Relaxed surfaces of Hf3B4 (Immm)

Miller indices refer to the conventional cell with roughly a = 3.2 Å, b = 3.5 Å, c = 14.7 Å. A slab's termination, or an adsorbate's site, needn't be the most stable one. Unless it was free, the lattice is the bulk crystal's, which may come from another functional.

A (110) slab (40 B and 30 Hf atoms), relaxed in r2SCAN:
70
Lattice="4.7241 0 0 0 14.6171 0 0 0 26.7585" pbc="T T F"
Hf 2.396 7.309 7.633
B 0.091 6.453 7.692
B 0.091 8.164 7.692
Hf 3.678 2.626 8.662
Hf 1.297 4.628 8.692
B 3.69 5.482 8.68
B 3.69 9.135 8.68
Hf 1.297 9.989 8.692
Hf 3.678 11.991 8.662
B 1.313 1.999 8.783
B 1.313 12.618 8.783
Hf 2.559 0 9.838
B 0.223 0.935 9.79
B 0.223 13.682 9.79
B 2.589 6.39 9.885
B 2.589 8.227 9.885
Hf 0.227 7.309 9.962
B 3.878 1.871 11.004
Hf 1.524 2.703 11.043
Hf 3.87 4.622 11.013
B 1.501 5.418 11.031
B 1.501 9.199 11.031
Hf 3.87 9.995 11.013
Hf 1.524 11.914 11.043
B 3.878 12.747 11.004
Hf 0.443 0 12.176
B 2.801 0.914 12.17
B 0.442 6.384 12.234
Hf 2.796 7.309 12.247
B 0.442 8.233 12.234
B 2.801 13.703 12.17
B 1.735 1.866 13.367
Hf 4.094 2.681 13.369
Hf 1.735 4.627 13.39
B 4.094 5.443 13.391
B 4.094 9.174 13.391
Hf 1.735 9.99 13.39
Hf 4.094 11.936 13.369
B 1.735 12.751 13.367
Hf 3.033 0 14.512
B 0.662 0.924 14.524
B 0.662 13.693 14.524
B 3.028 6.395 14.589
Hf 0.662 7.309 14.582
B 3.028 8.222 14.589
B 4.327 1.89 15.728
Hf 1.959 2.687 15.746
Hf 4.305 4.606 15.715
Hf 4.305 10.011 15.715
Hf 1.959 11.93 15.746
B 4.327 12.727 15.728
B 1.951 5.438 15.755
B 1.951 9.179 15.755
Hf 0.877 0 16.797
B 3.24 0.918 16.874
Hf 3.27 7.309 16.921
B 3.24 13.699 16.874
B 0.882 6.373 16.968
B 0.882 8.244 16.968
B 4.516 5.31 17.975
B 4.516 9.307 17.975
B 2.139 1.826 18.079
Hf 4.531 2.68 18.066
Hf 2.151 4.683 18.096
Hf 2.151 9.934 18.096
Hf 4.531 11.937 18.066
B 2.139 12.791 18.079
Hf 3.432 0 19.125
B 1.013 0.855 19.066
B 1.013 13.762 19.066
